Relaxed structures: P-3m1 Ho2O2Se(0001) on I-42d CuGaS2(101)

8 cells of Ho2O2Se(0001) on 3 of CuGaS2(101), with [1-100] along [11-1]; the film is strained by −1.9% and −4.4% in the plane and +2.4% along its normal. The learned potential PET-MAD placed the film on the substrate, for up to three pairs of terminations. DFT then relaxed up to 6 Å on each side of the interface, with the rest of the substrate held and the rest of the film rigid, and the same atoms of each slab alone.

The interface (30 Cu, 30 Ga, 48 Ho, 48 O, 60 S and 24 Se atoms), relaxed in r2SCAN+rVV10:
240
Lattice="-2.6528 5.8653 0 -13.2638 -5.8653 0 0 0 57.6" pbc="T T F"
S -14.59 -0.834 6.8
S -9.284 -0.834 6.8
S -3.979 -0.834 6.8
S -11.998 -3.13 7.788
S -9.345 2.735 7.788
S -4.04 2.735 7.788
Ga -13.644 0.771 7.926
Ga -8.339 0.771 7.926
Ga -3.034 0.771 7.926
Ga -10.619 -1.472 8.48
Ga -5.313 -1.472 8.48
Ga -2.661 4.394 8.48
S -11.863 0.371 9.209
S -6.557 0.371 9.209
S -1.252 0.371 9.209
Cu -13.165 -3.69 9.669
Cu -10.512 2.175 9.669
Cu -5.207 2.175 9.669
S -14.603 -1.992 10.31
S -9.297 -1.992 10.31
S -6.644 3.873 10.31
Cu -13.297 -0.219 10.891
Cu -7.991 -0.219 10.891
Cu -2.686 -0.22 10.891
S -11.937 -4.296 11.503
S -9.284 1.569 11.503
S -3.979 1.569 11.503
Ga -10.611 -2.533 12.092
Ga -7.958 3.332 12.092
Ga -2.653 3.332 12.092
S -11.94 -0.767 12.684
S -6.634 -0.767 12.684
S -3.982 5.098 12.684
Ga -13.264 -4.866 13.275
Ga -10.611 0.999 13.275
Ga -5.306 0.999 13.275
S -9.285 -3.099 13.869
S -6.632 2.767 13.869
S -1.326 2.767 13.869
Cu -13.264 -1.333 14.458
Cu -7.958 -1.333 14.458
Cu -5.306 4.532 14.458
S -14.588 0.433 15.05
S -9.282 0.433 15.05
S -3.977 0.433 15.05
Cu -10.611 -3.666 15.641
Cu -7.958 2.199 15.641
Cu -2.653 2.199 15.641
S -11.937 -1.901 16.231
S -6.632 -1.901 16.231
S -3.979 3.964 16.231
Ga -10.611 -0.134 16.824
Ga -5.306 -0.134 16.824
Ga -2.653 5.732 16.824
S -11.94 1.633 17.416
S -6.634 1.633 17.416
S -1.329 1.633 17.416
Ga -13.264 -2.466 18.007
Ga -7.958 -2.466 18.007
Ga -5.306 3.399 18.007
S -14.59 -0.699 18.601
S -9.285 -0.699 18.601
S -3.979 -0.699 18.601
Cu -13.264 1.066 19.19
Cu -7.958 1.066 19.19
Cu -2.653 1.066 19.19
S -11.935 -3.033 19.782
S -9.282 2.832 19.782
S -3.977 2.832 19.782
Cu -10.611 -1.267 20.373
Cu -5.306 -1.267 20.373
Cu -2.653 4.599 20.373
S -11.937 0.499 20.962
S -6.632 0.499 20.962
S -1.326 0.499 20.962
Ga -13.264 -3.599 21.556
Ga -10.611 2.266 21.556
Ga -5.306 2.266 21.556
S -14.593 -1.833 22.148
S -9.287 -1.833 22.148
S -6.634 4.032 22.148
Ga -13.264 -0.067 22.739
Ga -7.958 -0.067 22.739
Ga -2.653 -0.067 22.739
S -11.937 -4.165 23.333
S -9.285 1.701 23.333
S -3.979 1.701 23.333
Cu -10.611 -2.4 23.922
Cu -7.958 3.466 23.922
Cu -2.653 3.466 23.922
S -11.937 -0.64 24.537
S -6.624 -0.632 24.52
S -3.969 5.222 24.5
Cu -13.246 -4.762 25.113
Cu -10.582 1.104 25.126
Cu -5.334 1.16 25.1
S -14.555 -2.96 25.633
S -9.264 -2.979 25.66
S -6.663 2.917 25.713
Ga -7.927 -1.25 26.301
Ga -13.255 -1.232 26.325
Ga -5.318 4.672 26.269
S -3.904 0.634 26.794
S -9.235 0.533 26.88
S -14.569 0.562 26.882
Ga -2.585 2.434 27.437
Ga -10.552 -3.532 27.457
Ga -7.893 2.285 27.555
S -11.96 -1.859 28.147
S -6.63 -1.823 28.142
S -3.965 4.188 28.059
Cu -5.488 0.085 28.172
Cu -10.879 0.087 28.255
Cu -0.308 0.348 28.342
S -12.085 1.659 29.248
S -6.651 1.604 29.263
S -1.618 1.852 29.335
Cu -8.116 -2.421 29.638
Cu -5.059 3.113 29.596
Cu -12.829 -3.31 29.699
O -11.975 -3.553 31.49
O -8.557 -2.055 31.537
O -14.886 -1.348 31.638
O -5.265 -0.664 31.625
O -4.902 3.038 31.573
O -11.562 0.038 31.686
O -8.364 1.569 31.741
O -1.964 0.717 31.828
Ho -9.813 -3.862 32.039
Ho -6.208 1.271 32.087
Ho -2.782 2.728 32.147
Ho -13.139 -5.34 32.268
Ho -6.47 -2.352 32.301
Ho -12.816 -1.608 32.283
Ho -3.204 -0.916 32.332
Ho -9.502 -0.15 32.312
Se -14.014 -3.352 34.226
Se -10.69 -1.933 34.202
Se -7.374 -0.405 34.225
Se -13.675 0.353 34.201
Se -4.099 1.069 34.209
Se -10.416 1.796 34.226
Se -7.04 3.209 34.234
Se -3.712 4.668 34.241
Ho -11.918 -3.603 36.222
Ho -8.6 -2.137 36.218
Ho -14.903 -1.403 36.217
Ho -5.282 -0.667 36.214
Ho -11.585 0.063 36.213
Ho -1.973 0.792 36.207
Ho -8.273 1.53 36.219
Ho -4.95 2.993 36.222
O -13.132 -5.333 36.814
O -9.816 -3.866 36.814
O -6.5 -2.4 36.814
O -12.8 -1.667 36.814
O -3.184 -0.934 36.814
O -9.484 -0.201 36.814
O -6.168 1.266 36.814
O -2.852 2.732 36.814
O -11.918 -3.589 38.515
O -8.602 -2.123 38.515
O -14.902 -1.389 38.515
O -5.286 -0.656 38.515
O -11.586 0.077 38.515
O -1.97 0.81 38.515
O -8.27 1.543 38.515
O -4.955 3.01 38.515
Ho -13.133 -5.317 39.114
Ho -9.817 -3.851 39.114
Ho -6.501 -2.385 39.114
Ho -12.802 -1.652 39.114
Ho -3.185 -0.918 39.114
Ho -9.486 -0.185 39.114
Ho -6.17 1.281 39.114
Ho -2.854 2.747 39.114
Se -14.018 -3.361 41.118
Se -10.702 -1.895 41.118
Se -7.386 -0.429 41.118
Se -13.686 0.305 41.118
Se -4.07 1.038 41.118
Se -10.37 1.771 41.118
Se -7.054 3.237 41.118
Se -3.738 4.704 41.118
Ho -11.917 -3.604 43.124
Ho -8.601 -2.138 43.124
Ho -14.901 -1.405 43.124
Ho -5.285 -0.672 43.124
Ho -11.585 0.062 43.124
Ho -1.969 0.795 43.124
Ho -8.27 1.528 43.124
Ho -4.954 2.994 43.124
O -13.132 -5.333 43.722
O -9.816 -3.866 43.722
O -6.5 -2.4 43.722
O -12.8 -1.667 43.722
O -3.184 -0.934 43.722
O -9.484 -0.201 43.722
O -6.168 1.266 43.722
O -2.852 2.732 43.722
O -11.918 -3.589 45.423
O -8.602 -2.123 45.423
O -14.902 -1.389 45.423
O -5.286 -0.656 45.423
O -11.586 0.077 45.423
O -1.97 0.81 45.423
O -8.27 1.543 45.423
O -4.955 3.01 45.423
Ho -13.13 -5.318 46.043
Ho -9.814 -3.852 46.043
Ho -6.498 -2.386 46.043
Ho -12.799 -1.653 46.043
Ho -3.182 -0.919 46.043
Ho -9.483 -0.186 46.043
Ho -6.167 1.28 46.043
Ho -2.851 2.746 46.043
Se -14.016 -3.365 48.071
Se -10.7 -1.899 48.071
Se -7.384 -0.433 48.071
Se -13.685 0.301 48.071
Se -4.069 1.034 48.071
Se -10.369 1.767 48.071
Se -7.053 3.233 48.071
Se -3.737 4.7 48.071
Ho -11.916 -3.606 50.101
Ho -8.6 -2.139 50.101
Ho -14.9 -1.406 50.101
Ho -5.284 -0.673 50.101
Ho -11.584 0.06 50.101
Ho -1.968 0.793 50.101
Ho -8.268 1.526 50.101
Ho -4.952 2.993 50.101
O -13.132 -5.332 50.729
O -9.816 -3.866 50.729
O -6.5 -2.4 50.729
O -12.8 -1.666 50.729
O -3.184 -0.933 50.729
O -9.484 -0.2 50.729
O -6.168 1.266 50.729
O -2.852 2.733 50.729

The strained slab of P-3m1 Ho2O2Se(0001) alone (48 Ho, 48 O and 24 Se atoms), relaxed in r2SCAN+rVV10:
120
Lattice="-2.6528 5.8653 0 -13.2638 -5.8653 0 0 0 33.6" pbc="T T F"
O -11.921 -3.592 7.288
O -8.605 -2.126 7.288
O -14.905 -1.393 7.288
O -5.289 -0.659 7.288
O -11.589 0.074 7.288
O -1.973 0.807 7.288
O -8.274 1.54 7.288
O -4.958 3.006 7.288
Ho -13.136 -5.316 7.908
Ho -9.82 -3.85 7.908
Ho -6.504 -2.384 7.908
Ho -12.805 -1.65 7.908
Ho -3.188 -0.917 7.908
Ho -9.489 -0.184 7.908
Ho -6.173 1.282 7.908
Ho -2.857 2.749 7.908
Se -14.02 -3.364 9.901
Se -10.704 -1.898 9.901
Se -7.388 -0.431 9.901
Se -13.689 0.302 9.901
Se -4.072 1.035 9.901
Se -10.373 1.768 9.901
Se -7.057 3.235 9.901
Se -3.741 4.701 9.901
Ho -11.92 -3.61 11.899
Ho -8.604 -2.144 11.899
Ho -14.905 -1.411 11.899
Ho -5.288 -0.677 11.899
Ho -11.588 0.056 11.899
Ho -1.972 0.789 11.899
Ho -8.273 1.522 11.899
Ho -4.957 2.988 11.899
O -13.134 -5.339 12.495
O -9.819 -3.873 12.495
O -6.503 -2.407 12.495
O -12.803 -1.673 12.495
O -3.187 -0.94 12.495
O -9.487 -0.207 12.495
O -6.171 1.259 12.495
O -2.855 2.725 12.495
O -11.921 -3.595 14.197
O -8.605 -2.129 14.197
O -14.905 -1.396 14.197
O -5.289 -0.663 14.197
O -11.589 0.07 14.197
O -1.973 0.804 14.197
O -8.273 1.537 14.197
O -4.957 3.003 14.197
Ho -13.136 -5.324 14.795
Ho -9.82 -3.858 14.795
Ho -6.504 -2.391 14.795
Ho -12.804 -1.658 14.795
Ho -3.188 -0.925 14.795
Ho -9.488 -0.192 14.795
Ho -6.172 1.275 14.795
Ho -2.856 2.741 14.795
Se -14.021 -3.368 16.8
Se -10.704 -1.901 16.8
Se -7.389 -0.435 16.8
Se -13.689 0.298 16.8
Se -4.073 1.031 16.8
Se -10.373 1.764 16.8
Se -7.057 3.231 16.8
Se -3.741 4.697 16.8
Ho -11.92 -3.611 18.806
Ho -8.604 -2.144 18.806
Ho -14.904 -1.411 18.806
Ho -5.288 -0.678 18.806
Ho -11.588 0.055 18.806
Ho -1.972 0.788 18.806
Ho -8.272 1.521 18.806
Ho -4.956 2.988 18.806
O -13.134 -5.339 19.403
O -9.819 -3.873 19.403
O -6.503 -2.407 19.403
O -12.803 -1.673 19.403
O -3.187 -0.94 19.403
O -9.487 -0.207 19.403
O -6.171 1.259 19.403
O -2.855 2.725 19.403
O -11.921 -3.595 21.105
O -8.605 -2.129 21.105
O -14.905 -1.396 21.105
O -5.289 -0.663 21.105
O -11.589 0.07 21.105
O -1.973 0.804 21.105
O -8.273 1.537 21.105
O -4.957 3.003 21.105
Ho -13.133 -5.325 21.724
Ho -9.817 -3.858 21.724
Ho -6.501 -2.392 21.724
Ho -12.802 -1.659 21.724
Ho -3.185 -0.926 21.724
Ho -9.486 -0.193 21.724
Ho -6.17 1.274 21.724
Ho -2.854 2.74 21.724
Se -14.019 -3.372 23.752
Se -10.703 -1.905 23.752
Se -7.387 -0.439 23.752
Se -13.688 0.294 23.752
Se -4.071 1.027 23.752
Se -10.372 1.761 23.752
Se -7.056 3.227 23.752
Se -3.74 4.693 23.752
Ho -11.919 -3.612 25.782
Ho -8.603 -2.146 25.782
Ho -14.903 -1.413 25.782
Ho -5.287 -0.68 25.782
Ho -11.587 0.054 25.782
Ho -1.971 0.787 25.782
Ho -8.271 1.52 25.782
Ho -4.955 2.986 25.782
O -13.134 -5.339 26.411
O -9.818 -3.872 26.411
O -6.503 -2.406 26.411
O -12.803 -1.673 26.411
O -3.186 -0.94 26.411
O -9.487 -0.207 26.411
O -6.171 1.26 26.411
O -2.855 2.726 26.411

The interface (30 Cu, 30 Ga, 48 Ho, 48 O, 60 S and 24 Se atoms), relaxed in r2SCAN+rVV10:
240
Lattice="-2.6528 5.8653 0 -13.2638 -5.8653 0 0 0 57.6" pbc="T T F"
S -12.258 1.563 6.938
S -6.952 1.563 6.938
S -1.647 1.563 6.938
Cu -13.337 -5.598 7.493
Cu -10.684 0.267 7.493
Cu -5.378 0.267 7.493
Cu -13.569 -3.011 8.145
Cu -8.263 -3.011 8.145
Cu -5.611 2.854 8.145
S -14.495 -0.915 8.445
S -9.19 -0.915 8.445
S -3.884 -0.915 8.445
Ga -13.179 0.956 8.896
Ga -7.873 0.956 8.896
Ga -2.568 0.956 8.896
S -11.903 -3.18 9.601
S -9.251 2.685 9.601
S -3.945 2.685 9.601
Ga -10.619 -1.379 10.191
Ga -5.313 -1.379 10.191
Ga -2.66 4.486 10.191
S -11.946 0.38 10.775
S -6.64 0.38 10.775
S -1.335 0.38 10.775
Cu -13.263 -3.727 11.352
Cu -10.61 2.138 11.352
Cu -5.305 2.138 11.352
S -14.588 -1.967 11.952
S -9.282 -1.967 11.952
S -6.629 3.899 11.952
Cu -13.264 -0.2 12.543
Cu -7.958 -0.2 12.543
Cu -2.653 -0.2 12.543
S -11.937 -4.301 13.133
S -9.285 1.565 13.133
S -3.979 1.565 13.133
Ga -10.611 -2.533 13.726
Ga -7.958 3.332 13.726
Ga -2.653 3.332 13.726
S -11.94 -0.767 14.318
S -6.634 -0.767 14.318
S -3.982 5.098 14.318
Ga -13.264 -4.866 14.909
Ga -10.611 0.999 14.909
Ga -5.306 0.999 14.909
S -9.285 -3.099 15.503
S -6.632 2.767 15.503
S -1.326 2.767 15.503
Cu -13.264 -1.333 16.092
Cu -7.958 -1.333 16.092
Cu -5.306 4.532 16.092
S -14.588 0.433 16.684
S -9.282 0.433 16.684
S -3.977 0.433 16.684
Cu -10.611 -3.666 17.275
Cu -7.958 2.199 17.275
Cu -2.653 2.199 17.275
S -11.937 -1.901 17.864
S -6.632 -1.901 17.864
S -3.979 3.964 17.864
Ga -10.611 -0.134 18.458
Ga -5.306 -0.134 18.458
Ga -2.653 5.732 18.458
S -11.94 1.633 19.049
S -6.634 1.633 19.049
S -1.329 1.633 19.049
Ga -13.264 -2.466 19.641
Ga -7.958 -2.466 19.641
Ga -5.306 3.399 19.641
S -14.59 -0.699 20.235
S -9.285 -0.699 20.235
S -3.979 -0.699 20.235
Cu -13.264 1.066 20.824
Cu -7.958 1.066 20.824
Cu -2.653 1.066 20.824
S -11.935 -3.033 21.415
S -9.282 2.832 21.415
S -3.977 2.832 21.415
Cu -10.611 -1.267 22.007
Cu -5.306 -1.267 22.007
Cu -2.653 4.599 22.007
S -11.937 0.499 22.596
S -6.632 0.499 22.596
S -1.326 0.499 22.596
Ga -13.264 -3.599 23.19
Ga -10.611 2.266 23.19
Ga -5.306 2.266 23.19
S -14.593 -1.833 23.781
S -9.287 -1.833 23.781
S -6.634 4.032 23.781
Ga -7.981 -0.056 24.321
Ga -13.267 -0.057 24.377
Ga -2.619 -0.08 24.38
S -3.922 1.706 24.945
S -11.944 -4.16 24.991
S -9.298 1.692 24.962
Cu -10.572 -2.413 25.615
Cu -7.994 3.483 25.555
Cu -2.559 3.437 25.66
S -11.945 -0.642 26.129
S -6.689 -0.609 26.081
S -3.926 5.238 26.148
Cu -5.223 1.036 26.676
Cu -13.206 -4.74 26.829
Cu -10.591 1.115 26.762
S -6.477 2.889 27.142
S -9.247 -3.018 27.406
S -1.314 2.84 27.529
Ga -8.081 -1.084 27.855
Ga -2.702 -1.088 27.863
Ga -13.236 -1.214 27.959
Ga -8.279 2.582 28.359
S -14.584 0.503 28.635
S -4.054 0.561 28.564
S -9.312 0.661 28.654
Ga -10.592 -3.642 29.226
Ga -2.853 2.342 29.215
S -6.403 -1.463 29.282
S -11.515 -1.554 29.356
S -4.175 4.087 29.641
O -10.152 -4.165 31.069
O -2.821 2.117 31.153
O -6.55 0.877 31.457
O -13.233 -2.163 31.624
O -3.667 -1.439 31.58
O -9.761 -0.717 31.611
O -0.166 0.101 31.638
O -6.886 -2.967 31.681
Ho -11.89 -0.475 31.912
Ho -5.33 2.54 31.92
Ho -5.714 -1.138 32.044
Ho -12.316 -4.056 32.137
Ho -2.282 0.183 32.083
Ho -1.983 4.014 32.149
Ho -8.913 -2.606 32.207
Ho -8.612 1.038 32.168
Se -4.412 0.597 34.012
Se -11.067 -2.363 34.074
Se -7.717 -0.9 34.133
Se -13.988 -0.143 34.053
Se -10.771 1.246 34.085
Se -1.129 2.009 34.1
Se -7.374 2.764 34.097
Se -4.089 4.165 34.061
Ho -10.163 -4.328 36.084
Ho -6.843 -2.867 36.068
Ho -13.152 -2.13 36.077
Ho -3.542 -1.399 36.067
Ho -9.832 -0.663 36.084
Ho -0.216 0.071 36.069
Ho -6.516 0.811 36.072
Ho -3.204 2.261 36.081
O -12.267 -4.067 36.672
O -8.951 -2.601 36.672
O -5.635 -1.134 36.672
O -11.935 -0.401 36.672
O -2.319 0.332 36.672
O -8.619 1.065 36.672
O -5.303 2.531 36.672
O -1.987 3.998 36.672
O -10.165 -4.345 38.373
O -6.849 -2.878 38.373
O -13.149 -2.145 38.373
O -3.533 -1.412 38.373
O -9.833 -0.679 38.373
O -0.217 0.054 38.373
O -6.517 0.787 38.373
O -3.201 2.254 38.373
Ho -12.265 -4.082 38.972
Ho -8.95 -2.616 38.972
Ho -5.633 -1.15 38.972
Ho -11.934 -0.417 38.972
Ho -2.318 0.316 38.972
Ho -8.618 1.05 38.972
Ho -5.302 2.516 38.972
Ho -1.986 3.982 38.972
Se -11.049 -2.373 40.976
Se -7.733 -0.907 40.976
Se -14.034 -0.174 40.976
Se -4.417 0.56 40.976
Se -10.718 1.293 40.976
Se -1.101 2.026 40.976
Se -7.402 2.759 40.976
Se -4.086 4.226 40.976
Ho -10.165 -4.329 42.982
Ho -6.849 -2.863 42.982
Ho -13.15 -2.13 42.982
Ho -3.534 -1.397 42.982
Ho -9.834 -0.664 42.982
Ho -0.218 0.07 42.982
Ho -6.518 0.803 42.982
Ho -3.202 2.269 42.982
O -12.267 -4.067 43.579
O -8.951 -2.601 43.579
O -5.635 -1.134 43.579
O -11.935 -0.401 43.579
O -2.319 0.332 43.579
O -8.619 1.065 43.579
O -5.303 2.531 43.579
O -1.987 3.998 43.579
O -10.165 -4.345 45.281
O -6.849 -2.878 45.281
O -13.149 -2.145 45.281
O -3.533 -1.412 45.281
O -9.833 -0.679 45.281
O -0.217 0.054 45.281
O -6.517 0.787 45.281
O -3.201 2.254 45.281
Ho -12.268 -4.082 45.901
Ho -8.952 -2.615 45.901
Ho -5.636 -1.149 45.901
Ho -11.937 -0.416 45.901
Ho -2.32 0.317 45.901
Ho -8.621 1.05 45.901
Ho -5.305 2.517 45.901
Ho -1.989 3.983 45.901
Se -11.051 -2.369 47.929
Se -7.735 -0.903 47.929
Se -14.035 -0.17 47.929
Se -4.419 0.564 47.929
Se -10.719 1.297 47.929
Se -1.103 2.03 47.929
Se -7.403 2.763 47.929
Se -4.087 4.229 47.929
Ho -10.167 -4.328 49.959
Ho -6.851 -2.861 49.959
Ho -13.151 -2.128 49.959
Ho -3.535 -1.395 49.959
Ho -9.835 -0.662 49.959
Ho -0.219 0.071 49.959
Ho -6.519 0.804 49.959
Ho -3.203 2.271 49.959
O -12.267 -4.068 50.587
O -8.951 -2.601 50.587
O -5.635 -1.135 50.587
O -11.935 -0.402 50.587
O -2.319 0.331 50.587
O -8.619 1.064 50.587
O -5.303 2.531 50.587
O -1.987 3.997 50.587
